Relaxed point defects in YSi3 (I4/mmm)

Each is one defect in a periodic cell, named by the atoms that it adds and removes. Nearby atoms may have rearranged, and its site needn't be the most stable one. Unless it was free, the lattice is the bulk crystal's, which may come from another functional.

P in place of one Y atom (PSi48Y15), relaxed in r2SCAN:
64
Lattice="-7.2126 -7.2126 0 7.2126 -7.2126 0 0 0 10.865" pbc="T T T"
Si 0.004 -9.56 0.015
Si -2.346 -7.21 0.015
Si 2.354 -7.21 0.015
Si 0.004 -4.861 0.015
Si 0.004 -12.056 0.062
Si -4.841 -7.211 0.062
Si 4.849 -7.21 0.062
Si 0.004 -2.365 0.062
P -7.209 -7.21 0.783
Si -2.304 -12.115 1.2
Si -4.901 -9.518 1.2
Si -2.272 -9.487 1.206
Si 2.28 -9.486 1.206
Si -4.901 -4.903 1.2
Si -2.272 -4.934 1.206
Si 2.28 -4.934 1.206
Si -2.304 -2.306 1.2
Y 0.004 -7.211 1.855
Y 0.004 -10.852 2.733
Y -3.638 -7.21 2.733
Y 3.646 -7.21 2.733
Y 0.004 -3.568 2.733
Y -3.603 -10.817 3.603
Y -3.603 -3.605 3.603
Si -1.264 -13.155 4.247
Si -5.94 -8.479 4.247
Si -5.94 -5.942 4.246
Si -1.264 -1.266 4.247
Si -1.32 -8.535 4.252
Si 1.328 -8.534 4.251
Si -1.32 -5.886 4.251
Si 1.328 -5.886 4.251
Si -1.225 -10.826 5.464
Si 1.233 -10.826 5.464
Si -3.612 -8.439 5.464
Si 3.619 -8.44 5.464
Si -3.612 -5.981 5.464
Si 3.619 -5.981 5.464
Si -1.225 -3.595 5.464
Si 1.233 -3.595 5.464
Si -1.372 -13.047 6.64
Si -5.833 -8.586 6.64
Si -1.357 -8.572 6.647
Si 1.365 -8.572 6.646
Si -5.833 -5.835 6.64
Si -1.358 -5.849 6.646
Si 1.365 -5.849 6.646
Si -1.372 -1.374 6.641
Y -3.602 -10.816 7.324
Y -3.602 -3.604 7.324
Y 0.004 -10.822 8.185
Y -3.608 -7.21 8.185
Y 3.615 -7.211 8.185
Y 0.004 -3.599 8.185
Y -7.208 -7.21 8.93
Y 0.004 -7.21 9.014
Si -2.249 -12.17 9.685
Si -4.956 -9.464 9.685
Si -2.24 -9.455 9.671
Si 2.249 -9.455 9.671
Si -4.955 -4.957 9.685
Si -2.241 -4.966 9.671
Si 2.249 -4.966 9.671
Si -2.249 -2.251 9.685

P in place of one Si atom (PSi47Y16), relaxed in r2SCAN:
64
Lattice="-7.2126 -7.2126 0 7.2126 -7.2126 0 0 0 10.865" pbc="T T T"
Si -0.002 -12.052 -0.001
Si 0.003 -9.592 0.009
Si -4.838 -7.216 0
Si -2.378 -7.211 0.009
Si 2.378 -7.216 -0.001
Si 4.85 -7.213 0.019
Si 0.001 -2.364 0.02
Si 2.252 -9.477 1.199
Si -2.235 -9.449 1.216
Si -2.263 -4.962 1.199
Si 2.251 -4.963 1.212
Si 4.958 -4.97 1.216
Si -4.937 -4.939 1.172
Si 2.244 -2.256 1.217
Si -2.245 -2.247 1.206
Y -7.179 -7.18 1.916
Y -0.002 -7.216 1.876
Y -0.001 -10.831 2.721
Y -3.617 -7.214 2.722
Y 3.581 -7.238 2.714
Y -0.024 -3.633 2.714
Y -3.6 -3.601 3.577
Y 3.601 -3.614 3.564
Si -1.348 -8.562 4.237
Si 1.351 -8.564 4.231
Si -1.349 -5.864 4.231
Si 1.367 -5.848 4.243
Si 5.791 -5.838 4.215
P -5.736 -5.738 4.168
Si 1.377 -1.425 4.214
Si -1.336 -1.337 4.229
Si -1.224 -10.813 5.432
Si 1.247 -10.77 5.448
Si -3.599 -8.439 5.432
Si 3.608 -8.439 5.44
Si -3.556 -5.968 5.448
Si 3.61 -5.979 5.425
Si -1.224 -3.607 5.44
Si 1.236 -3.604 5.424
Si -5.864 -5.866 6.55
Si -1.318 -13.081 6.613
Si -1.358 -8.572 6.647
Si -5.867 -8.531 6.612
Si 1.324 -5.891 6.645
Si -1.346 -1.348 6.625
Si 1.352 -8.551 6.651
Si -1.337 -5.862 6.652
Y -3.603 -3.605 7.294
Y 3.603 -3.61 7.301
Y 0.008 -10.822 8.141
Y -3.608 -7.207 8.141
Y 3.625 -7.2 8.156
Y 0.015 -3.59 8.156
Y -0.012 -7.227 9.018
Y -0.001 -0.003 9.007
Si -4.97 -4.972 9.642
Si -2.26 -12.156 9.683
Si -4.941 -9.474 9.684
Si -2.262 -9.476 9.675
Si 2.262 -9.46 9.659
Si -2.246 -4.953 9.658
Si 2.248 -4.967 9.675
Si -2.266 -2.268 9.672
Si -0.002 -4.836 10.864

One interstitial H atom (HSi48Y16), relaxed in r2SCAN with the lattice free:
65
Lattice="7.2213 7.2276 0 -7.2213 0 -10.8498 -14.4426 14.4552 -21.6995" pbc="T T T"
Si -15.793 15.819 -28.324
Si -18.047 13.227 -27.128
Si -13.198 18.072 -27.126
Si -15.786 13.102 -25.932
Si -15.784 15.806 -25.928
Si -13.088 15.806 -25.928
Y -10.826 18.077 -25.247
Y -14.436 14.457 -23.577
Si -12.185 12.199 -22.899
Si -12.18 16.725 -22.904
Si -9.485 16.725 -22.9
Si -9.466 19.427 -22.899
Si -14.436 9.602 -21.703
Si -14.436 12.076 -21.703
Si -12.087 14.452 -21.703
Si -9.641 14.475 -21.703
Si -12.166 9.497 -20.506
Si -12.185 12.199 -20.506
Si -9.468 12.194 -20.502
Si -9.485 16.725 -20.506
Y -7.215 14.466 -19.815
Y -10.83 14.457 -18.99
Y -7.215 18.07 -18.991
Y -10.825 10.849 -18.158
Si -8.563 8.579 -17.478
Si -8.57 13.102 -17.48
Si -5.859 13.102 -17.48
Si -5.858 15.819 -17.474
Si -10.825 6 -16.278
Si -10.825 8.473 -16.278
Si -8.452 10.844 -16.28
Si -5.977 10.844 -16.28
Si -8.57 5.875 -15.076
Si -8.572 8.591 -15.082
Si -5.858 8.591 -15.082
Si -5.865 13.102 -15.082
Y -3.603 10.849 -14.398
Y -7.215 3.613 -13.553
Y -7.215 10.842 -13.565
Y -3.608 14.457 -13.566
Y -7.215 7.238 -12.741
Si -4.961 4.967 -12.054
Si -2.249 9.497 -12.054
Si -2.247 12.194 -12.054
Si -4.945 9.497 -12.05
Si -7.215 2.314 -10.853
Si -7.215 4.775 -10.853
H -7.215 6.421 -10.853
Si -4.788 7.248 -10.853
Si -2.342 7.224 -10.853
Si -4.959 2.27 -9.652
Si -4.961 4.967 -9.652
Si -2.245 4.972 -9.657
Si -2.249 9.497 -9.652
Y 0.007 7.229 -8.98
Y 0.007 10.841 -8.153
Y -3.6 7.23 -8.14
Y -3.605 3.621 -7.309
Si -1.343 5.874 -6.624
Si 1.356 5.874 -6.624
Si 1.355 8.579 -6.628
Si -3.604 1.245 -5.428
Si -1.231 3.616 -5.426
Si 1.362 5.875 -4.226
Y 3.622 7.23 -2.717

One interstitial N atom (NSi48Y16), relaxed in r2SCAN with the lattice free:
65
Lattice="7.2167 7.2518 0.0043 -7.2101 0 10.886 14.4202 -14.5036 -21.772" pbc="T T T"
Si 15.77 -8.594 -17.489
Si 10.816 -13.264 -16.315
Si 13.164 -10.864 -16.302
Si 13.055 -8.607 -15.109
Si 15.774 -8.627 -15.074
Si 15.774 -5.879 -15.074
Y 10.787 -10.871 -14.418
Y 14.397 -7.253 -12.751
Si 9.43 -12.242 -12.079
Si 9.432 -9.517 -12.08
Si 12.129 -9.517 -12.072
Si 12.129 -4.99 -12.072
Si 9.548 -7.253 -10.886
Si 12.001 -7.253 -10.91
Si 14.398 -4.859 -10.875
Si 14.39 -2.38 -10.876
Si 9.453 -9.532 -9.682
Si 9.453 -4.975 -9.682
Si 12.13 -4.977 -9.669
Si 12.126 -2.295 -9.694
Y 7.229 -7.253 -9.016
Y 7.186 -10.839 -8.136
Y 10.797 -7.253 -8.148
Y 7.186 -3.668 -8.136
Y 10.764 -3.61 -7.288
Si 5.885 -8.592 -6.612
Si 5.885 -5.915 -6.612
Si 8.56 -5.913 -6.603
Si 8.577 -1.517 -6.639
Si 3.607 -8.501 -5.417
Si 3.607 -6.006 -5.417
Si 8.429 -3.711 -5.364
Si 5.954 -3.643 -5.416
Si 8.551 -1.364 -4.253
Si 8.551 1.361 -4.253
Si 5.844 -5.9 -4.223
Si 5.857 -1.364 -4.233
Y 3.577 -3.636 -3.532
Y 3.577 -7.253 -2.708
Y 7.166 -3.619 -2.691
Y 7.21 -0.002 -1.878
Si 2.222 -4.99 -1.194
Si 2.22 -2.265 -1.193
Si 4.936 -2.264 -1.203
Si 4.936 2.261 -1.203
Si 2.354 -0.002 -0.019
Si 4.835 -0.002 -0.016
Si 7.18 2.377 0.01
Si 7.188 4.855 0.011
Si 2.232 -2.312 1.204
Si 2.232 2.308 1.204
Si 4.916 2.291 1.192
Si 4.92 4.974 1.217
Y -0.071 -0.002 1.811
Y 3.644 -0.002 2.687
N 1.488 -0.002 3.431
Y 3.554 3.607 3.598
Si -1.366 -1.408 4.245
Si -1.366 1.404 4.245
Si 1.367 1.514 4.247
Si -3.604 -1.243 5.457
Si 1.219 3.707 5.522
Si -1.353 1.361 6.653
Y -3.622 -0.002 8.165
Y -0.044 3.615 8.195

One interstitial He atom (HeSi48Y16), relaxed in r2SCAN with the lattice free:
65
Lattice="7.2519 7.2519 0 -7.2519 -0.0001 -10.8187 -14.5037 14.5037 -21.6375" pbc="T T T"
Si -15.847 15.843 -28.285
Si -13.012 20.26 -28.312
Si -18.083 13.261 -27.08
Si -13.265 18.079 -27.08
Si -15.847 13.152 -25.875
Si -15.847 15.843 -25.875
Si -13.156 15.843 -25.875
Y -10.876 18.123 -25.199
Y -14.502 14.498 -23.503
Si -12.236 12.232 -22.858
Si -12.236 16.764 -22.858
Si -9.513 16.761 -22.888
Si -9.516 19.483 -22.858
Si -14.502 9.627 -21.689
Si -14.502 12.115 -21.652
Si -12.119 14.498 -21.652
Si -9.631 14.498 -21.689
Si -12.235 9.512 -20.484
Si -12.239 12.235 -20.454
Si -9.516 12.231 -20.484
Si -9.516 16.764 -20.484
Y -7.25 14.498 -19.837
Y -10.835 14.498 -18.972
Y -7.25 18.083 -18.972
Y -10.876 10.872 -18.143
Si -8.739 8.735 -17.493
Si -8.595 13.152 -17.467
Si -5.904 13.152 -17.467
Si -5.904 15.843 -17.467
Si -8.486 10.916 -16.261
Si -6.013 10.916 -16.261
Si -3.668 13.261 -16.261
Si -3.668 15.734 -16.261
Si -5.904 13.152 -15.056
Si -8.74 5.755 -15.03
Si -8.74 8.736 -15.03
Si -5.759 8.736 -15.03
Y -3.624 10.872 -14.38
Y -7.25 10.912 -13.551
Y -3.664 14.498 -13.551
Y -7.25 7.246 -12.788
Si -4.986 4.982 -12.07
Si -4.986 9.509 -12.07
Si -2.261 12.234 -12.07
Si -2.264 9.512 -12.039
Si -7.25 4.864 -10.871
Si -4.868 7.246 -10.871
Si -7.25 2.376 -10.833
Si -2.38 7.246 -10.833
Si -4.984 4.98 -9.665
Si -4.987 2.257 -9.635
Si -2.261 4.983 -9.635
Si -2.261 9.509 -9.635
Y 0.002 7.246 -8.916
Y -3.664 7.246 -8.153
Y 0.002 10.912 -8.153
Y -3.624 3.62 -7.324
Si -1.487 5.756 -6.675
Si 1.492 8.735 -6.675
Si -3.579 1.231 -5.443
Si -1.234 3.575 -5.443
He 0.002 7.246 -5.441
Si 1.493 5.755 -4.211
Y 0.002 3.579 -2.732
Y 3.668 7.246 -2.732

One interstitial O atom (OSi48Y16), relaxed in r2SCAN with the lattice free:
65
Lattice="7.2453 7.2161 0.0034 0 7.211 -10.8729 -14.4906 14.4221 -21.7458" pbc="T T T"
O -10.866 23.731 -30.643
Si -8.578 22.983 -28.393
Si -10.866 20.373 -27.169
Si -5.997 25.25 -27.196
Si -8.603 20.279 -25.984
Si -8.603 22.988 -25.995
Si -5.892 22.984 -25.996
Y -10.866 18.001 -25.318
Y -7.232 21.635 -23.649
Si -9.502 19.364 -22.966
Si -4.967 19.362 -22.961
Si -12.215 16.674 -22.943
Si -9.517 16.674 -22.943
Si -7.151 16.792 -21.825
Si -7.234 19.262 -21.772
Si -4.863 21.619 -21.755
Si -2.378 21.619 -21.755
Si -9.311 16.63 -20.574
Si -4.964 16.659 -20.583
Si -4.965 19.342 -20.569
Si -2.275 19.342 -20.569
Y -7.267 14.441 -19.899
Y -7.217 18.022 -19.054
Y -10.866 14.321 -18.982
Y -3.62 17.971 -18.184
Si -8.575 13.08 -17.507
Si -5.896 13.083 -17.527
Si -5.896 15.759 -17.52
Si -1.345 15.759 -17.52
Si -3.62 13.205 -16.283
Si -3.62 15.659 -16.315
Si -1.244 18.039 -16.323
Si 1.239 18.031 -16.321
Si -5.889 13.091 -15.126
Si -1.352 13.091 -15.126
Si -1.349 15.773 -15.123
Si 1.362 15.777 -15.122
Y -3.62 10.815 -14.458
Y -7.25 10.834 -13.629
Y -3.62 14.418 -13.599
Y -0.009 14.424 -12.776
Si -4.978 9.443 -12.121
Si -2.263 9.443 -12.121
Si -2.273 12.151 -12.088
Si 2.261 12.153 -12.093
Si -0.09 9.581 -10.952
Si -0.007 12.051 -10.899
Si 2.383 14.398 -10.886
Si 4.867 14.398 -10.886
Si -2.277 9.448 -9.71
Si 2.07 9.419 -9.701
Si 2.244 12.133 -9.687
Si 5.005 12.133 -9.687
Y 0.026 7.23 -9.026
Y -3.62 7.204 -8.173
Y -0.024 10.811 -8.181
Y 3.625 10.903 -7.233
Si -1.345 5.872 -6.654
Si 1.334 5.869 -6.634
Si 1.337 8.561 -6.647
Si 3.625 8.443 -5.433
Si 6.011 10.82 -5.448
Si 1.362 5.857 -4.238
Y 0.009 3.623 -2.756
Y 3.625 7.211 -2.725

One interstitial F atom (FSi48Y16), relaxed in r2SCAN with the lattice free:
65
Lattice="7.2222 7.222 0.0002 -0.0149 -7.207 -10.8222 -14.5333 -14.3546 -21.7049" pbc="T T T"
Y -10.914 -17.951 -29.114
Si -8.608 -13.035 -28.317
Si -13.244 -17.974 -27.159
Si -10.891 -15.621 -27.159
Si -8.611 -13.032 -25.917
Y -10.874 -14.405 -24.446
Y -7.238 -10.769 -24.446
Si -9.39 -12.253 -22.924
Si -5.028 -12.109 -22.872
Si -4.968 -9.453 -22.888
Si -2.312 -9.393 -22.872
Si -9.628 -14.405 -21.732
Si -7.238 -12.015 -21.731
Si -7.257 -9.557 -21.699
Si -4.864 -7.164 -21.699
Si -10.731 -10.912 -21.511
Si -5.013 -9.408 -20.469
Si -12.414 -12.252 -20.442
Si -9.391 -9.229 -20.442
Y -7.255 -7.166 -19.851
F -9.457 -12.186 -19.301
Y -7.3 -10.877 -18.954
Y -3.544 -7.121 -18.954
Si -8.609 -8.558 -17.547
Si -5.864 -8.558 -17.51
Si -5.863 -5.812 -17.547
Si -1.16 -6.039 -17.238
Si -3.562 -5.943 -16.258
Si -1.256 -3.637 -16.258
Si -3.613 -8.428 -16.24
Si 1.229 -3.586 -16.24
Si -8.611 -8.555 -15.141
Si -5.899 -8.522 -15.097
Si -5.866 -5.81 -15.141
Si -1.356 -5.843 -14.91
Y -3.629 -3.57 -14.437
Y -3.659 -7.174 -13.538
Y -0.025 -3.54 -13.538
Y -7.229 -7.192 -12.767
Si -2.228 -4.971 -12.137
Si 2.276 -2.253 -12.002
Si -2.361 -7.171 -10.864
Si -0.028 -4.839 -10.864
Si 0.008 -2.328 -10.837
Si 2.351 0.015 -10.837
Si -4.912 -4.901 -9.651
Si -2.313 -4.886 -9.69
Si -2.298 -2.287 -9.651
Si 2.099 -2.076 -9.456
Y -0.004 0.027 -9.009
Y -0.065 -3.605 -8.128
Y 3.628 0.088 -8.128
Y -3.624 -3.575 -7.262
Si 1.366 -1.343 -6.676
Si -1.317 -1.359 -6.573
Si 1.382 1.34 -6.573
Si 3.668 1.23 -5.404
Si 6.015 3.577 -5.404
Si 1.386 -1.363 -4.261
Si -1.353 -1.394 -4.147
Si 1.416 1.376 -4.147
Y 3.637 3.608 -3.531
Y 0.063 -0.04 -1.895
Si 2.146 2.137 -1.315
Si 5.108 5.098 -1.315

One interstitial S atom (SSi48Y16), relaxed in r2SCAN with the lattice free:
65
Lattice="7.2843 7.2843 0.0318 -0.0259 7.2629 -10.829 -14.6249 14.5304 -21.6899" pbc="T T T"
Si -8.706 23.21 -28.338
Si -10.968 20.575 -27.087
Si -13.352 18.184 -27.049
Si -8.709 20.465 -25.902
Si -8.736 23.23 -25.923
Si -5.967 23.206 -25.848
Y -10.957 18.217 -25.187
Y -3.738 21.855 -24.339
Y -7.333 21.841 -23.586
Si -9.522 16.737 -22.917
Si -5.075 19.545 -22.913
Si -12.293 16.881 -22.839
Si -9.451 19.723 -22.845
Si -7.238 19.42 -21.767
Si -12.229 14.579 -21.692
Si -7.301 16.968 -21.69
Si -2.428 21.824 -21.678
Si -5.016 16.869 -20.521
Si -4.938 19.535 -20.504
Si -2.358 19.527 -20.526
Si -9.428 16.671 -20.361
Y -7.339 14.546 -19.826
Y -10.982 14.494 -18.986
Y -0.107 18.188 -18.954
Y -3.709 14.687 -18.931
Y -7.198 18.176 -18.931
Y -3.681 18.204 -18.05
Si -8.668 13.217 -17.471
Si -5.938 13.205 -17.509
Si -5.984 15.901 -17.412
Si -1.363 15.897 -17.398
Si -8.572 10.943 -16.258
Si 1.217 18.2 -16.272
Si -3.661 13.352 -16.204
Si -3.68 15.843 -16.188
Si -5.918 13.175 -15.094
Si 1.349 15.945 -15.083
Si -1.416 15.947 -14.994
Si -1.489 13.107 -14.818
Y -3.658 10.939 -14.419
Y -7.303 10.907 -13.61
Y 0.016 14.612 -12.724
Si -2.201 12.395 -12.182
Si -2.314 9.547 -12.084
Si -4.997 9.599 -12.095
Si 2.162 12.384 -12.056
Si -4.891 7.321 -10.861
Si -2.439 7.384 -10.938
Si 0.004 9.678 -10.831
Si -0.035 12.194 -10.849
Si 3.816 11.123 -10.527
Si -2.324 9.684 -9.675
Si 2.127 9.435 -9.486
Si 2.096 12.478 -9.5
Y -0.036 7.271 -9.056
S 5.401 12.708 -8.33
Y 3.595 10.903 -7.384
Si 1.352 8.659 -6.672
Si 1.327 5.971 -6.569
Si -1.157 6.151 -6.39
Si -1.218 3.672 -5.375
Si 3.63 8.551 -5.443
Si 1.377 5.918 -4.165
Y 0.022 3.622 -2.68
Y 3.621 7.315 -2.749
